Relaxed point defects in HfSnPt (F-43m)

Each is one defect in a periodic cell, named by the atoms that it adds and removes. Nearby atoms may have rearranged, and its site needn't be the most stable one. Unless it was free, the lattice is the bulk crystal's, which may come from another functional.

Sn in place of one Pt atom (Hf16Pt15Sn17, charge -3, atomic moments summing to 0.7 μB), loosely relaxed in r2SCAN+rVV10:
48
Lattice="-6.3232 6.3232 -6.3232 6.3232 6.3232 -6.3232 -6.3232 -6.3232 -6.3232" pbc="T T T"
Hf -6.313 3.165 -15.791
Hf -3.21 6.488 -15.837
Pt -7.877 1.599 -14.217
Pt -4.727 4.754 -14.2
Sn -0.077 3.263 -12.718
Hf -6.31 0.037 -12.612
Sn -3.21 0.04 -12.609
Sn -6.324 3.184 -12.636
Hf -3.16 3.185 -12.642
Sn -3.137 6.336 -12.638
Hf -6.283 6.357 -12.638
Sn -11.389 1.215 -11.433
Pt -7.877 -1.568 -11.05
Pt -1.564 4.768 -11.051
Pt -4.732 1.611 -11.038
Sn -9.491 -3.096 -9.495
Hf -6.313 -3.142 -9.483
Sn -6.324 0.013 -9.465
Hf -3.16 0.007 -9.464
Hf 0.199 3.124 -9.526
Hf -6.345 3.174 -9.474
Sn -3.085 3.154 -9.495
Sn 3.185 3.196 -9.453
Hf -3.14 6.328 -9.491
Sn 0.014 6.331 -9.462
Hf 3.167 6.311 -9.477
Sn -6.289 6.354 -9.549
Sn -3.168 -3.169 -9.421
Sn -0.078 -0.07 -9.386
Pt -4.699 4.687 -7.962
Pt -4.727 -1.552 -7.895
Pt -1.564 1.597 -7.881
Pt -7.846 1.577 -7.849
Pt 1.58 4.813 -7.836
Hf -6.621 6.008 -6.642
Sn -3.038 6.229 -6.42
Hf -6.282 0.011 -6.292
Sn -3.137 0.011 -6.313
Sn -6.289 3.1 -6.295
Hf -3.14 3.157 -6.321
Sn 0.014 3.187 -6.319
Hf 3.166 3.171 -6.338
Hf -3.211 -3.188 -6.16
Pt -1.523 -1.523 -4.749
Pt -4.714 1.592 -4.714
Pt 1.609 1.611 -4.733
Pt 4.697 4.698 -4.709
Pt -1.626 1.617 -1.627

One interstitial Hf atom (Hf37Pt36Sn36, charge +4), relaxed in r2SCAN+rVV10:
109
Lattice="0 -6.3232 12.6464 12.6464 0 6.3232 -6.3232 12.6464 0" pbc="T T T"
Pt 1.578 1.583 1.574
Pt -1.578 4.741 1.579
Sn 0.005 -0.003 3.138
Hf 3.175 -0.002 3.147
Hf -0.001 3.154 3.132
Sn 3.16 3.154 3.159
Hf -3.162 6.332 3.158
Sn -0.012 6.325 3.169
Hf 3.152 6.323 3.163
Sn -3.147 9.471 3.155
Hf 0.002 9.488 3.171
Sn 0.001 12.642 3.165
Pt 1.611 -1.604 4.717
Pt 4.739 1.579 4.744
Pt 1.594 4.758 4.727
Pt 4.737 7.901 4.739
Pt 1.582 11.066 4.743
Pt -1.578 1.583 4.789
Pt -1.575 7.904 4.752
Hf 0.104 -0.096 6.226
Sn 3.186 0 6.321
Hf 6.335 -0.001 6.322
Sn 9.487 -0.005 6.311
Sn 6.316 3.144 6.336
Hf 9.487 3.147 6.325
Sn 0.063 3.238 6.255
Hf 3.186 3.154 6.329
Sn -3.164 6.345 6.323
Sn 3.158 6.327 6.331
Hf 6.309 6.319 6.331
Sn 9.479 6.318 6.341
Hf 0.001 6.357 6.334
Hf -3.144 9.485 6.326
Sn 0.003 9.498 6.327
Hf 3.162 9.486 6.323
Sn 6.318 9.477 6.32
Pt 4.747 -1.57 7.911
Hf -1.58 1.576 7.903
Pt 1.532 1.581 7.903
Pt 7.915 1.577 7.907
Pt -1.58 4.705 7.908
Pt 4.733 4.738 7.903
Pt -4.74 7.908 7.908
Pt 1.579 7.912 7.907
Pt 7.907 7.905 7.895
Pt 4.745 11.07 7.9
Hf -0.003 -3.191 9.479
Sn 3.165 -3.152 9.478
Hf 6.326 -3.153 9.487
Hf 3.191 0.009 9.481
Sn 6.331 0.011 9.484
Hf 9.499 0.002 9.455
Sn -3.234 3.235 9.548
Sn 3.176 3.166 9.489
Hf 6.319 3.163 9.476
Sn 9.485 3.162 9.466
Hf 3.169 6.339 9.489
Sn 6.309 6.336 9.471
Hf -3.155 6.356 9.484
Sn -0.001 6.353 9.489
Sn 3.169 9.488 9.48
Hf 6.329 9.478 9.472
Sn 0.067 -0.07 9.554
Hf 0.09 3.261 9.578
Pt -1.585 1.579 11.016
Pt 7.879 4.768 11.041
Pt 1.595 -1.595 11.081
Pt 7.888 -1.594 11.051
Pt 4.74 1.579 11.068
Pt -4.759 4.759 11.079
Pt 1.602 4.772 11.093
Pt -1.584 7.914 11.064
Pt 4.743 7.913 11.069
Sn -0.008 -3.167 12.637
Hf 3.161 -3.162 12.648
Sn 9.415 -0.068 12.577
Sn 6.301 3.161 12.644
Hf 9.393 3.262 12.557
Sn -3.156 6.326 12.645
Hf 6.315 6.328 12.646
Sn 6.327 9.469 12.642
Sn 6.318 -3.161 12.654
Hf 9.489 -3.19 12.653
Hf -0.008 0.005 12.674
Sn 3.151 0.007 12.651
Hf 6.293 0.003 12.656
Hf -3.155 3.156 12.669
Sn -0.004 3.162 12.667
Hf 3.161 3.162 12.661
Hf 0.001 6.338 12.659
Sn 3.173 6.33 12.663
Pt 7.904 -4.738 14.231
Pt 4.735 -1.577 14.225
Pt 11.068 -1.532 14.227
Pt 1.569 1.577 14.23
Pt 7.949 1.581 14.227
Pt -1.58 4.741 14.223
Pt 4.744 4.733 14.232
Hf 6.31 -3.174 15.81
Sn 9.482 -3.184 15.807
Sn 6.297 -0.007 15.81
Hf 6.291 3.15 15.806
Sn 3.147 3.157 15.811
Hf 3.16 6.314 15.81
Sn 6.32 6.314 15.797
Hf 9.386 -0.098 15.906
Pt 11.071 -4.745 17.38
Pt 7.878 -1.61 17.414
Hf 6.324 6.322 18.961

One interstitial Pt atom (Hf36Pt37Sn36, charge +4), relaxed in r2SCAN+rVV10:
109
Lattice="0 -6.3232 12.6464 12.6464 0 6.3232 -6.3232 12.6464 0" pbc="T T T"
Pt 1.578 1.582 1.585
Pt -1.582 4.744 1.58
Hf 0.007 3.167 3.142
Sn 0.009 -0.007 3.157
Hf 3.172 -0.005 3.155
Sn 3.17 3.161 3.157
Hf -3.164 6.327 3.157
Sn -0.004 6.33 3.158
Sn -3.152 9.476 3.157
Hf 0 9.48 3.167
Sn 0.004 12.645 3.162
Pt 1.6 -1.595 4.727
Pt 4.742 1.577 4.745
Pt 1.602 4.766 4.718
Pt 4.741 7.909 4.738
Pt 1.58 11.066 4.744
Pt -1.582 1.582 4.762
Pt -1.58 7.896 4.751
Hf 0.051 -0.044 6.274
Sn 3.168 -0.006 6.315
Hf 6.33 -0.002 6.325
Sn 9.482 0.001 6.318
Hf 12.637 0.01 6.328
Sn 0.066 3.228 6.254
Hf 3.184 3.166 6.313
Sn 6.32 3.155 6.331
Hf 9.485 3.154 6.328
Sn -3.169 6.321 6.315
Hf 0.01 6.339 6.318
Sn 3.166 6.331 6.325
Hf 6.313 6.321 6.327
Sn 9.475 6.316 6.324
Sn -6.312 9.485 6.313
Hf -3.149 9.479 6.324
Sn 0 9.491 6.32
Hf 3.16 9.485 6.326
Sn 6.314 9.486 6.329
Pt 4.739 -1.577 7.904
Pt -1.568 1.584 7.906
Pt 1.561 1.582 7.904
Pt 7.911 1.58 7.909
Pt -1.579 4.706 7.904
Pt 4.735 4.74 7.905
Pt -4.741 7.904 7.903
Pt 1.572 7.9 7.904
Pt 7.906 7.904 7.898
Pt 4.739 11.073 7.907
Hf 0.01 -3.179 9.493
Sn 3.167 -3.164 9.483
Hf 3.184 -0.009 9.491
Sn 6.32 0.004 9.478
Hf 9.478 -0.011 9.468
Sn -3.233 3.228 9.545
Hf 0.056 3.206 9.54
Sn 3.168 3.176 9.495
Hf 6.318 3.159 9.476
Sn 9.477 3.172 9.478
Hf -3.167 6.338 9.491
Sn 0.007 6.322 9.493
Hf 3.168 6.333 9.489
Sn 6.315 6.332 9.479
Hf -0.008 9.477 9.476
Sn 3.159 9.481 9.478
Hf 6.323 9.48 9.477
Sn 0.068 -0.056 9.555
Pt 7.88 -1.603 11.045
Pt -1.586 1.586 11.043
Pt 1.603 -1.602 11.089
Pt 4.741 1.58 11.064
Pt -4.767 4.769 11.086
Pt 1.598 4.757 11.084
Pt 7.889 4.756 11.052
Pt -1.581 7.896 11.06
Pt 4.744 7.914 11.072
Sn -0.002 -3.165 12.65
Sn 6.319 -3.169 12.646
Hf 9.482 -3.174 12.644
Sn 9.42 -0.059 12.581
Hf 6.304 -0.012 12.638
Sn 6.309 3.174 12.636
Hf 9.429 3.196 12.598
Hf 6.316 6.328 12.648
Hf 3.174 -3.172 12.655
Hf 0.004 -0.007 12.665
Sn 3.162 0.003 12.652
Hf -3.173 3.169 12.664
Sn 0.005 3.173 12.654
Hf 3.166 3.158 12.658
Sn -3.159 6.327 12.654
Hf 0.006 6.329 12.657
Sn 3.168 6.331 12.654
Pt 7.911 -4.738 14.231
Pt 4.747 -1.577 14.225
Pt 11.073 -1.549 14.23
Pt 1.574 1.583 14.224
Pt 7.913 1.58 14.223
Pt -1.577 4.738 14.224
Pt 4.745 4.74 14.23
Hf 6.32 -3.172 15.809
Sn 9.475 -3.16 15.816
Hf 3.167 0.009 15.8
Sn 6.314 -0.008 15.818
Sn 3.152 3.166 15.809
Hf 6.301 3.165 15.814
Hf 3.165 6.32 15.81
Sn 6.314 6.328 15.806
Hf 9.432 -0.039 15.851
Pt 11.065 -4.734 17.383
Pt 7.889 -1.594 17.402

Sn in place of one Hf atom (Hf35Pt36Sn37, charge +4), relaxed in r2SCAN+rVV10:
108
Lattice="0 -6.3232 12.6464 12.6464 0 6.3232 -6.3232 12.6464 0" pbc="T T T"
Pt 1.577 1.577 1.584
Pt -1.585 4.742 1.58
Sn -0.005 0.006 3.213
Hf 3.168 -0.016 3.167
Hf -0.019 3.165 3.181
Sn 3.165 3.162 3.168
Hf -3.162 6.315 3.159
Sn 0.004 6.327 3.162
Sn -3.158 9.481 3.161
Hf 0 9.484 3.16
Pt 1.579 -1.589 4.742
Pt 4.73 1.575 4.734
Pt 1.583 4.733 4.737
Pt -1.579 7.899 4.738
Pt 4.742 7.9 4.732
Pt 1.579 11.062 4.736
Pt -1.587 1.575 4.752
Sn 3.154 -0.001 6.329
Hf 6.291 -0.013 6.321
Sn 9.429 0.007 6.32
Hf 3.156 3.146 6.328
Sn 0 3.161 6.332
Sn 6.313 3.152 6.317
Hf 9.468 3.158 6.34
Sn -3.16 6.32 6.314
Hf 0.003 6.317 6.32
Sn 3.163 6.32 6.321
Hf 6.324 6.291 6.316
Hf -3.161 9.476 6.32
Sn -0.004 9.483 6.322
Hf 3.157 9.474 6.31
Sn 6.318 9.466 6.319
Hf -0.001 -0.01 6.352
Pt 4.735 -1.59 7.904
Pt 1.579 1.575 7.911
Pt 7.891 1.572 7.904
Pt -1.58 4.739 7.904
Pt 4.741 4.731 7.895
Pt -4.739 7.9 7.894
Pt 1.59 7.906 7.898
Pt 7.907 7.899 7.897
Pt 4.738 11.077 7.903
Hf 0.016 -3.164 9.473
Sn 3.167 -3.162 9.478
Sn -0.007 0.005 9.49
Hf 3.161 -0.008 9.487
Sn 6.313 -0.007 9.485
Hf 9.467 0.005 9.497
Hf 6.317 3.147 9.481
Sn -3.158 3.173 9.478
Hf 0.01 3.164 9.486
Sn 3.163 3.158 9.483
Sn 9.472 3.16 9.488
Hf -3.143 6.328 9.469
Sn 0.011 6.326 9.478
Hf 3.17 6.311 9.469
Sn 6.319 6.316 9.472
Hf 0.002 9.478 9.477
Sn 3.154 9.491 9.482
Hf 6.332 9.469 9.481
Pt 4.742 7.908 11.046
Pt 1.58 -1.584 11.068
Pt 7.908 -1.59 11.062
Pt -1.588 1.592 11.063
Pt 4.741 1.573 11.064
Pt 1.59 4.744 11.058
Pt 7.905 4.735 11.056
Pt -4.739 4.753 11.059
Pt -1.571 7.902 11.06
Hf 3.176 -3.167 12.635
Sn 6.333 -3.162 12.645
Hf 9.494 -3.169 12.643
Sn 12.637 -3.163 12.643
Sn -0.004 -3.126 12.648
Hf -0.001 0.026 12.647
Sn 3.165 0.001 12.65
Hf 6.324 -0.012 12.643
Hf -3.155 3.156 12.649
Sn 0.008 3.172 12.64
Hf 3.168 3.159 12.634
Sn 6.323 3.158 12.637
Hf 9.482 3.157 12.645
Sn -3.112 6.335 12.649
Hf 0.03 6.319 12.644
Sn 3.166 6.327 12.633
Hf 6.329 6.315 12.61
Sn 9.476 -0.003 12.654
Pt 7.916 -4.744 14.229
Pt 4.738 -1.593 14.229
Pt 11.061 -1.591 14.24
Pt 1.583 1.585 14.225
Pt 7.905 1.58 14.232
Pt -1.578 4.74 14.227
Pt 4.744 4.739 14.217
Sn 6.325 -6.32 15.805
Hf 6.324 -3.18 15.806
Sn 9.478 -3.164 15.804
Hf 3.159 -0.005 15.8
Sn 6.325 -0.005 15.803
Hf 9.485 -0.004 15.817
Sn 3.162 3.163 15.8
Hf 6.321 3.15 15.793
Hf 3.161 6.31 15.795
Sn 6.317 6.333 15.758
Pt 11.062 -4.747 17.389
Pt 7.907 -1.597 17.383
Sn 9.483 0 18.959
Sn 6.326 6.315 18.965

Sn in place of one Hf atom (Hf35Pt36Sn37, charge +3, atomic moments summing to 0.7 μB), relaxed in r2SCAN+rVV10:
108
Lattice="0 -6.3232 12.6464 12.6464 0 6.3232 -6.3232 12.6464 0" pbc="T T T"
Pt 1.577 1.582 1.581
Pt -1.585 4.743 1.58
Sn -0.004 0.007 3.2
Hf 3.163 -0.014 3.162
Hf -0.018 3.163 3.175
Sn 3.161 3.163 3.163
Hf -3.162 6.316 3.159
Sn 0.002 6.325 3.16
Sn -3.161 9.48 3.159
Hf 0 9.482 3.16
Pt 1.578 -1.588 4.74
Pt 4.729 1.576 4.733
Pt 1.581 4.733 4.736
Pt -1.58 7.9 4.739
Pt 4.74 7.897 4.733
Pt 1.58 11.061 4.738
Pt -1.588 1.577 4.75
Hf -0.003 -0.01 6.348
Sn 3.153 0 6.325
Hf 6.295 -0.01 6.321
Sn 9.441 0.007 6.319
Hf 3.155 3.148 6.326
Sn -0.002 3.16 6.329
Sn 6.314 3.154 6.317
Hf 9.472 3.157 6.338
Sn -3.161 6.321 6.315
Hf 0.002 6.317 6.319
Sn 3.162 6.319 6.319
Hf 6.324 6.293 6.317
Hf -3.161 9.478 6.319
Sn -0.004 9.483 6.321
Hf 3.159 9.473 6.314
Sn 6.32 9.462 6.319
Sn 6.324 12.633 6.32
Pt 4.736 -1.586 7.902
Pt 1.578 1.577 7.909
Pt 7.892 1.574 7.905
Pt -1.582 4.739 7.904
Pt 4.74 4.731 7.897
Pt -4.739 7.902 7.894
Pt 1.588 7.904 7.899
Pt 7.906 7.897 7.899
Pt 4.735 11.067 7.906
Hf 0.016 -3.163 9.475
Sn 3.166 -3.16 9.478
Sn -0.006 0.005 9.488
Hf 3.162 -0.004 9.486
Sn 6.315 -0.005 9.485
Hf 9.471 0.003 9.494
Sn -3.16 3.169 9.48
Hf 0.008 3.163 9.486
Sn 3.163 3.158 9.483
Hf 6.318 3.15 9.483
Sn 9.474 3.161 9.487
Hf -3.147 6.328 9.472
Sn 0.009 6.324 9.479
Hf 3.168 6.312 9.473
Sn 6.32 6.317 9.474
Hf 0.002 9.48 9.477
Sn 3.157 9.488 9.481
Hf 6.329 9.469 9.48
Pt 4.741 7.906 11.05
Pt 1.582 -1.58 11.065
Pt 7.908 -1.589 11.063
Pt -1.587 1.59 11.062
Pt 4.742 1.575 11.065
Pt -4.736 4.744 11.058
Pt 1.59 4.742 11.06
Pt 7.904 4.737 11.058
Pt -1.571 7.904 11.059
Hf 3.173 -3.166 12.634
Sn 6.331 -3.162 12.645
Hf 9.493 -3.169 12.644
Sn -0.003 -3.121 12.645
Hf 0 0.022 12.646
Sn 3.165 0.002 12.648
Hf 6.324 -0.011 12.645
Hf -3.158 3.154 12.648
Sn 0.006 3.169 12.641
Hf 3.168 3.158 12.639
Sn 6.324 3.158 12.64
Hf 9.482 3.158 12.645
Sn -3.121 6.334 12.646
Hf 0.027 6.319 12.644
Sn 3.168 6.325 12.637
Hf 6.328 6.316 12.616
Sn 6.315 9.484 12.642
Sn 9.478 -0.003 12.652
Pt 7.917 -4.744 14.23
Pt 4.739 -1.593 14.228
Pt 11.061 -1.59 14.238
Pt 1.583 1.584 14.226
Pt 7.906 1.58 14.231
Pt -1.579 4.739 14.226
Pt 4.745 4.738 14.221
Sn 6.324 -6.321 15.805
Hf 6.324 -3.179 15.806
Sn 9.483 -3.163 15.806
Hf 3.159 -0.007 15.802
Sn 6.324 -0.006 15.804
Hf 9.485 -0.005 15.816
Hf 6.322 3.149 15.799
Sn 3.162 3.161 15.802
Hf 3.164 6.311 15.802
Sn 6.32 6.333 15.768
Pt 11.064 -4.741 17.389
Pt 7.907 -1.597 17.384
Sn 9.483 0 18.961

One interstitial Pt atom (Hf36Pt37Sn36, charge +3, atomic moments summing to 0.9 μB), relaxed in r2SCAN+rVV10:
109
Lattice="0 -6.3232 12.6464 12.6464 0 6.3232 -6.3232 12.6464 0" pbc="T T T"
Hf -0.006 0.008 0.008
Pt 1.579 1.582 1.586
Pt -1.581 4.744 1.58
Hf 0.007 3.165 3.147
Sn 0.009 -0.008 3.16
Hf 3.171 -0.008 3.155
Sn 3.169 3.161 3.157
Hf -3.162 6.328 3.156
Sn -0.003 6.329 3.157
Sn -3.152 9.475 3.153
Hf 0.002 9.482 3.164
Sn 0.002 12.643 3.162
Pt 1.601 -1.6 4.724
Pt 4.739 1.575 4.745
Pt 1.602 4.765 4.718
Pt -1.578 7.9 4.745
Pt 4.743 7.908 4.739
Pt 1.581 11.067 4.744
Pt -1.581 1.583 4.757
Hf 0.039 -0.059 6.282
Sn 3.162 -0.007 6.315
Hf 6.328 -0.002 6.325
Sn 9.482 -0.001 6.321
Sn 0.055 3.227 6.267
Hf 3.178 3.163 6.313
Sn 6.317 3.152 6.332
Hf 9.485 3.152 6.33
Sn -3.169 6.331 6.314
Hf 0.009 6.342 6.318
Sn 3.164 6.331 6.325
Hf 6.314 6.318 6.327
Sn 9.476 6.314 6.321
Sn -6.314 9.476 6.313
Hf -3.152 9.478 6.323
Sn -0.001 9.492 6.32
Hf 3.162 9.486 6.325
Sn 6.315 9.485 6.329
Pt 4.738 -1.575 7.904
Pt -1.566 1.579 7.909
Pt 1.565 1.581 7.904
Pt 7.909 1.58 7.911
Pt -1.579 4.745 7.904
Pt 4.733 4.739 7.905
Pt -4.741 7.905 7.905
Pt 1.576 7.906 7.902
Pt 7.906 7.902 7.895
Pt 4.74 11.073 7.909
Hf 0.008 -3.181 9.493
Sn 3.165 -3.162 9.483
Sn 0.056 -0.058 9.544
Hf 3.179 -0.005 9.492
Sn 6.319 0.004 9.479
Hf 9.479 -0.007 9.474
Sn -3.22 3.226 9.535
Hf 0.043 3.221 9.529
Sn 3.162 3.174 9.494
Hf 6.319 3.162 9.478
Sn 9.478 3.171 9.482
Hf -3.166 6.34 9.491
Sn 0.007 6.334 9.493
Hf 3.166 6.332 9.487
Sn 6.314 6.331 9.477
Hf -0.007 9.481 9.478
Sn 3.16 9.483 9.48
Hf 6.323 9.478 9.478
Pt 7.881 -1.6 11.046
Pt -1.586 1.584 11.047
Pt 7.889 4.759 11.05
Pt 1.603 -1.601 11.089
Pt 4.741 1.582 11.065
Pt -4.766 4.766 11.087
Pt 1.599 4.76 11.085
Pt -1.582 7.902 11.064
Pt 4.743 7.911 11.068
Sn -0.003 -3.165 12.65
Sn 6.319 -3.167 12.648
Hf 9.481 -3.177 12.645
Sn 9.431 -0.057 12.592
Hf 6.31 -0.007 12.639
Sn 0.005 3.17 12.648
Sn 6.315 3.175 12.636
Hf 9.443 3.211 12.61
Hf 6.319 6.329 12.648
Hf 3.172 -3.17 12.655
Hf 0.005 -0.005 12.661
Sn 3.163 0.003 12.652
Hf -3.172 3.165 12.659
Hf 3.167 3.161 12.657
Sn -3.159 6.327 12.652
Hf 0.004 6.328 12.655
Sn 3.169 6.33 12.655
Pt 7.907 -4.741 14.231
Pt 4.748 -1.576 14.226
Pt 11.07 -1.584 14.23
Pt 1.576 1.584 14.223
Pt 7.909 1.58 14.224
Pt -1.577 4.737 14.222
Pt 4.747 4.739 14.231
Hf 6.32 -3.174 15.809
Sn 9.476 -3.171 15.817
Hf 9.441 -0.054 15.843
Hf 3.168 0.009 15.801
Sn 6.318 -0.009 15.818
Sn 3.154 3.165 15.809
Hf 6.307 3.164 15.815
Hf 3.165 6.32 15.812
Sn 6.316 6.327 15.807
Pt 11.066 -4.739 17.389
Pt 7.886 -1.6 17.405

Sn in place of one Hf atom (Hf35Pt36Sn37, charge +2, atomic moments summing to 1.4 μB), relaxed in r2SCAN+rVV10:
108
Lattice="0 -6.3232 12.6464 12.6464 0 6.3232 -6.3232 12.6464 0" pbc="T T T"
Pt 1.581 1.582 1.585
Pt -1.585 4.745 1.582
Sn -0.004 0.003 3.202
Hf 3.165 -0.012 3.165
Hf -0.014 3.164 3.173
Sn 3.16 3.16 3.164
Hf -3.161 6.32 3.161
Sn 0.002 6.325 3.162
Sn -3.159 9.481 3.162
Hf 0.001 9.484 3.162
Pt 1.58 -1.586 4.745
Pt 4.731 1.579 4.735
Pt 1.582 4.735 4.738
Pt -1.579 7.902 4.742
Pt 4.741 7.899 4.734
Pt 1.579 11.063 4.738
Pt -1.586 1.58 4.752
Hf -0.001 -0.005 6.348
Sn 3.155 0 6.327
Hf 6.298 -0.006 6.322
Sn 9.442 0.004 6.323
Sn -0.001 3.161 6.33
Hf 3.157 3.152 6.327
Sn 6.316 3.154 6.319
Hf 9.475 3.16 6.336
Sn -3.161 6.321 6.318
Hf 0.003 6.32 6.323
Sn 3.162 6.32 6.321
Hf 6.325 6.298 6.319
Hf -3.16 9.481 6.322
Sn -0.003 9.484 6.323
Hf 3.159 9.479 6.314
Sn 6.32 9.463 6.321
Pt 4.737 -1.584 7.905
Pt 1.579 1.579 7.911
Pt 7.894 1.577 7.906
Pt -1.582 4.741 7.906
Pt 4.741 4.734 7.899
Pt -4.739 7.905 7.896
Pt 1.588 7.907 7.902
Pt 7.907 7.9 7.901
Pt 4.736 11.068 7.908
Hf 0.013 -3.161 9.479
Sn 3.165 -3.16 9.48
Sn -0.005 0.004 9.49
Hf 3.162 -0.002 9.488
Sn 6.317 -0.004 9.486
Hf 9.475 0.007 9.494
Sn -3.161 3.17 9.482
Hf 0.007 3.165 9.487
Sn 3.162 3.159 9.484
Hf 6.319 3.154 9.484
Sn 9.476 3.161 9.487
Hf -3.15 6.33 9.476
Sn 0.007 6.325 9.481
Hf 3.168 6.316 9.475
Sn 6.32 6.318 9.476
Hf 0.002 9.483 9.48
Sn 3.158 9.49 9.481
Hf 6.332 9.476 9.483
Pt 1.582 -1.579 11.066
Pt 7.909 -1.586 11.063
Pt -1.587 1.592 11.064
Pt 4.743 1.577 11.066
Pt -4.736 4.744 11.058
Pt 1.589 4.744 11.061
Pt 7.905 4.739 11.06
Pt -1.572 7.906 11.061
Pt 4.741 7.91 11.051
Hf 3.17 -3.164 12.638
Sn 6.33 -3.162 12.646
Hf 9.493 -3.165 12.645
Sn 12.639 -3.162 12.644
Sn -0.003 -3.13 12.647
Hf -0.001 0.022 12.647
Sn 3.163 0.001 12.649
Hf 6.324 -0.007 12.647
Sn 0.005 3.169 12.643
Hf 3.166 3.16 12.64
Sn 6.324 3.159 12.64
Hf 9.483 3.162 12.647
Sn -3.123 6.33 12.647
Hf 0.024 6.322 12.646
Sn 3.166 6.326 12.638
Hf 6.327 6.321 12.619
Sn 9.479 -0.002 12.653
Hf -3.157 3.159 12.651
Pt 7.916 -4.742 14.231
Pt 4.739 -1.59 14.229
Pt 11.062 -1.588 14.239
Pt 1.582 1.584 14.226
Pt 7.906 1.582 14.232
Pt -1.577 4.74 14.229
Pt 4.744 4.74 14.22
Sn 6.324 -6.321 15.806
Hf 6.324 -3.174 15.807
Sn 9.483 -3.165 15.808
Hf 3.159 -0.003 15.803
Sn 6.324 -0.005 15.805
Hf 9.485 -0.001 15.816
Sn 3.161 3.161 15.802
Hf 6.321 3.155 15.8
Hf 3.163 6.314 15.802
Sn 6.32 6.33 15.768
Pt 11.061 -4.741 17.387
Pt 7.908 -1.594 17.385
Sn 9.483 0 18.963
Sn 6.325 6.318 18.966

One Hf vacancy (Hf35Pt36Sn36, charge -4), relaxed in r2SCAN+rVV10:
107
Lattice="0 -6.3232 12.6464 12.6464 0 6.3232 -6.3232 12.6464 0" pbc="T T T"
Pt -1.572 4.746 1.572
Pt 1.682 1.681 1.678
Sn 0.004 -0.003 2.997
Hf 0.012 3.152 3.147
Hf 3.157 0.006 3.151
Sn 6.319 0.001 3.162
Sn 3.198 3.2 3.198
Hf -3.16 6.324 3.158
Sn -0.001 6.316 3.16
Hf 3.167 6.339 3.168
Sn -3.166 9.486 3.158
Hf 0 9.489 3.162
Pt 1.578 -1.574 4.743
Pt -1.566 1.575 4.734
Pt -1.578 7.903 4.744
Pt 4.765 1.593 4.759
Pt 1.591 4.761 4.757
Pt 4.748 7.913 4.754
Pt 1.579 11.075 4.75
Hf 0.009 -0.001 6.282
Sn 3.176 0 6.311
Hf 6.363 0.004 6.325
Sn 9.643 0.003 6.322
Hf -3.153 3.157 6.307
Sn 0.01 3.155 6.308
Hf 3.175 3.167 6.328
Sn 6.337 3.18 6.329
Hf 9.498 3.158 6.315
Sn -3.164 6.322 6.329
Hf 0.001 6.324 6.323
Sn 3.165 6.338 6.334
Hf 6.325 6.364 6.33
Hf -3.165 9.485 6.323
Sn 0.005 9.486 6.324
Hf 3.171 9.499 6.334
Sn 6.323 9.645 6.326
Pt 4.746 -1.581 7.903
Pt 1.592 1.58 7.897
Pt 7.907 1.58 7.898
Pt -1.567 4.732 7.885
Pt 4.744 4.75 7.915
Pt -4.751 7.897 7.901
Pt 1.561 7.889 7.916
Pt 7.897 7.904 7.902
Pt 4.643 10.966 8.005
Sn -3.127 3.124 9.445
Hf -0.007 -3.173 9.49
Sn 3.153 -3.169 9.484
Hf 6.308 -3.168 9.49
Sn 0.005 -0.015 9.464
Hf 3.163 -0.009 9.482
Sn 6.327 0.003 9.479
Hf 9.498 -0.004 9.472
Hf 0.006 3.151 9.479
Sn 3.161 3.16 9.486
Hf 6.334 3.165 9.486
Sn 9.491 3.161 9.477
Hf -3.175 6.314 9.495
Sn -0.017 6.31 9.49
Hf 3.157 6.318 9.497
Sn 6.321 6.334 9.5
Sn 3.121 9.448 9.521
Hf 6.317 9.496 9.479
Pt -4.644 4.641 10.966
Pt 1.575 -1.581 11.066
Pt 7.881 -1.585 11.073
Pt -1.565 1.561 11.053
Pt 4.74 1.585 11.063
Pt 1.574 4.732 11.068
Pt 7.905 4.744 11.069
Pt -1.589 7.892 11.072
Pt 4.73 7.889 11.087
Sn -0.001 -3.321 12.642
Sn 6.298 -3.163 12.646
Hf 9.476 -3.163 12.645
Sn -3.162 0.003 12.644
Hf 0.002 -0.038 12.643
Sn 3.155 -0.006 12.643
Hf 6.32 0.005 12.643
Sn 9.485 -0.002 12.622
Sn -0.013 3.145 12.646
Hf -3.172 3.167 12.64
Sn -3.327 6.318 12.648
Hf -0.041 6.317 12.648
Sn 6.321 9.483 12.642
Hf 3.148 -3.173 12.651
Hf 3.159 3.162 12.656
Sn 6.319 3.166 12.651
Sn 3.14 6.316 12.661
Hf 6.32 6.323 12.685
Pt 7.879 -4.736 14.215
Pt 4.751 -1.558 14.231
Pt 11.061 -1.569 14.202
Pt 1.579 1.577 14.228
Pt 7.91 1.573 14.204
Pt -1.581 4.745 14.221
Pt 4.744 4.749 14.229
Hf 6.323 -3.152 15.811
Sn 9.445 -3.123 15.768
Sn 6.322 0.023 15.808
Hf 9.488 0.001 15.798
Sn 3.159 3.168 15.814
Hf 6.33 3.176 15.819
Hf 3.167 6.332 15.82
Sn 6.319 6.323 15.967
Pt 10.964 -4.639 17.288
Pt 7.892 -1.555 17.383
